Relaxed surfaces of Mg2Cd3Se5 (I-4m2)

Miller indices refer to the conventional cell with roughly a = 4.3 Å, c = 30.7 Å. A slab's termination, or an adsorbate's site, needn't be the most stable one. Unless it was free, the lattice is the bulk crystal's, which may come from another functional.

A (001) slab with Cd2Se2 beyond the crystal's formula (8 Cd, 4 Mg and 12 Se atoms), relaxed in r2SCAN+rVV10:
24
Lattice="6.041 0 0 0 6.041 0 0 0 32.4986" pbc="T T F"
Cd 0 0 8.513
Se 1.728 1.728 8.673
Se 4.313 4.313 8.673
Cd 3.021 0 10.265
Cd 0 3.021 10.265
Se 4.554 1.487 11.842
Se 1.487 4.554 11.842
Mg 3.021 3.021 13.231
Mg 0 0 13.303
Se 1.524 1.524 14.692
Se 4.517 4.517 14.692
Cd 3.021 0 16.249
Cd 0 3.021 16.249
Se 4.544 1.497 17.807
Se 1.497 4.544 17.807
Mg 3.021 3.021 19.195
Mg 0 0 19.268
Se 1.533 1.533 20.657
Se 4.508 4.508 20.657
Cd 3.021 0 22.233
Cd 0 3.021 22.233
Se 4.749 1.292 23.826
Se 1.292 4.749 23.826
Cd 3.021 3.021 23.986

A (001) slab with Cd4Se6 beyond the crystal's formula (10 Cd, 4 Mg and 16 Se atoms), relaxed in r2SCAN+rVV10:
30
Lattice="6.041 0 0 0 6.041 0 0 0 35.6146" pbc="T T F"
Se 2.168 2.168 7.302
Se 3.873 3.873 7.302
Cd 3.021 0 8.754
Cd 0 3.021 8.754
Se 4.629 1.412 10.322
Se 1.412 4.629 10.322
Cd 3.021 3.021 11.678
Cd 0 0 12.033
Se 1.574 1.574 13.404
Se 4.467 4.467 13.404
Mg 3.021 0 14.826
Mg 0 3.021 14.826
Se 4.551 1.49 16.251
Se 1.49 4.551 16.251
Cd 3.021 3.021 17.764
Cd 0 0 17.85
Se 1.531 1.531 19.364
Se 4.511 4.511 19.364
Mg 3.021 0 20.789
Mg 0 3.021 20.789
Se 4.595 1.446 22.21
Se 1.446 4.595 22.21
Cd 3.021 3.021 23.582
Cd 0 0 23.936
Se 1.608 1.608 25.293
Se 4.433 4.433 25.293
Cd 3.021 0 26.861
Cd 0 3.021 26.861
Se 5.189 0.852 28.312
Se 0.852 5.189 28.312

A (001) slab with CdMg2Se3 beyond the crystal's formula (10 Cd, 8 Mg and 18 Se atoms), relaxed in r2SCAN+rVV10:
36
Lattice="6.041 0 0 0 6.041 0 0 0 41.319" pbc="T T F"
Cd 0 0 8.507
Se 1.722 1.722 8.694
Se 4.319 4.319 8.694
Mg 3.021 0 10.154
Mg 0 3.021 10.153
Se 4.561 1.48 11.592
Se 1.48 4.561 11.592
Cd 3.021 3.021 13.096
Cd 0 0 13.199
Se 1.53 1.529 14.706
Se 4.511 4.512 14.706
Mg 3.021 0 16.131
Mg 0 3.021 16.13
Se 4.535 1.507 17.555
Se 1.506 4.534 17.555
Cd 0 0 19.118
Cd 3.021 3.021 19.104
Se 1.515 1.51 20.66
Se 4.526 4.531 20.66
Cd 3.021 0 22.215
Cd 0 3.021 22.201
Se 4.535 1.514 23.764
Se 1.506 4.527 23.764
Mg 0 0 25.189
Mg 3.021 3.021 25.188
Se 1.53 1.491 26.613
Se 4.511 4.55 26.613
Cd 0 3.021 28.12
Cd 3.021 0 28.223
Se 4.561 1.541 29.727
Se 1.48 4.5 29.727
Mg 0 0 31.166
Mg 3.021 3.021 31.165
Se 1.722 1.298 32.625
Se 4.319 4.743 32.625
Cd 0 3.021 32.812

A (001) slab with Se4 beyond the crystal's formula (6 Cd, 4 Mg and 14 Se atoms), relaxed in r2SCAN+rVV10:
24
Lattice="6.041 0 0 0 6.041 0 0 0 35.6146" pbc="T T F"
Se 2.895 0 9.098
Se 4.342 1.448 10.282
Se 1.447 4.593 10.282
Cd 5.915 0 11.837
Cd 2.895 3.021 11.837
Se 1.362 1.533 13.399
Se 4.427 4.508 13.399
Mg 2.895 0 14.789
Mg 5.915 3.021 14.858
Se 4.392 1.497 16.248
Se 1.397 4.544 16.248
Cd 5.915 0 17.807
Cd 2.895 3.021 17.807
Se 1.372 1.523 19.366
Se 4.418 4.518 19.366
Mg 2.895 0 20.757
Mg 5.915 3.021 20.825
Se 4.383 1.488 22.216
Se 1.407 4.553 22.216
Cd 5.915 0 23.778
Cd 2.895 3.021 23.778
Se 1.322 1.573 25.333
Se 4.467 4.468 25.333
Se 5.915 3.021 26.516

A (001) slab with Cd4Se8 beyond the crystal's formula (10 Cd, 4 Mg and 18 Se atoms), relaxed in r2SCAN+rVV10:
32
Lattice="6.041 0 0 0 6.041 0 0 0 41.3003" pbc="T T F"
Se 2.922 0.003 8.842
Se 4.372 1.443 10.029
Se 1.482 4.595 10.03
Cd 2.928 3.019 11.583
Cd 5.947 6.038 11.584
Se 1.388 1.537 13.135
Se 4.462 4.504 13.138
Cd 2.925 0.001 14.637
Cd 5.946 3.02 14.735
Se 4.419 1.492 16.243
Se 1.434 4.548 16.243
Mg 5.947 0 17.668
Mg 2.927 3.021 17.668
Se 1.411 1.516 19.092
Se 4.443 4.525 19.093
Cd 2.927 0 20.639
Cd 5.947 3.02 20.662
Se 4.432 1.505 22.208
Se 1.422 4.536 22.208
Mg 5.947 0 23.632
Mg 2.927 3.021 23.632
Se 1.398 1.529 25.057
Se 4.454 4.514 25.057
Cd 2.926 0.001 26.565
Cd 5.945 3.02 26.663
Se 4.409 1.483 28.165
Se 1.442 4.558 28.162
Cd 5.949 0.002 29.717
Cd 2.926 3.024 29.717
Se 1.351 1.577 31.271
Se 4.503 4.467 31.271
Se 5.942 3.017 32.459

A (101) slab (9 Cd, 6 Mg and 15 Se atoms), relaxed in r2SCAN+rVV10 with the first 10 atoms held:
30
Lattice="4.2716 0 0 -2.1358 15.1703 0 0 0 26.4477" pbc="T T F"
Cd 0 5.299 11.419
Se 2.136 6.833 11.637
Mg 0 11.318 12.275
Se 2.136 12.725 12.475
Mg 2.136 2.048 13.114
Se 0 3.456 13.314
Cd 2.136 8.067 13.97
Se 0 9.609 14.189
Cd 2.136 13.968 14.809
Se 2.136 0.341 15.029
Se 2.136 7.737 7.226
Cd 0 6.452 7.756
Se 2.136 13.497 8.023
Mg 0 12.272 8.48
Se 0 4.097 8.906
Mg 2.136 2.862 9.396
Cd 2.136 8.676 9.727
Se 0 10.217 9.948
Cd 2.136 14.441 10.486
Se 2.136 0.852 10.802
Se 2.136 6.137 15.731
Cd 0 4.55 15.847
Mg 0 10.659 16.606
Se 2.136 12.059 16.626
Mg 2.136 1.541 17.461
Se 0 2.884 17.735
Cd 2.136 7.836 17.699
Se 0 8.995 18.522
Cd 2.136 13.859 18.542
Se 0 14.961 19.356

A (001) slab (6 Cd, 4 Mg and 10 Se atoms), relaxed in r2SCAN+rVV10:
20
Lattice="6.041 0 0 0 6.041 0 0 0 29.3992" pbc="T T F"
Cd 0 0 8.507
Se 1.724 1.721 8.698
Se 4.317 4.32 8.698
Mg 3.021 0 10.162
Mg 0 3.021 10.154
Se 4.566 1.481 11.596
Se 1.475 4.56 11.596
Cd 3.021 3.021 13.094
Cd 0 0 13.208
Se 1.552 1.51 14.7
Se 4.489 4.531 14.7
Cd 0 3.021 16.192
Cd 3.021 0 16.305
Se 4.566 1.54 17.803
Se 1.475 4.501 17.803
Mg 0 0 19.245
Mg 3.021 3.021 19.237
Se 1.724 1.299 20.701
Se 4.317 4.742 20.701
Cd 0 3.021 20.892
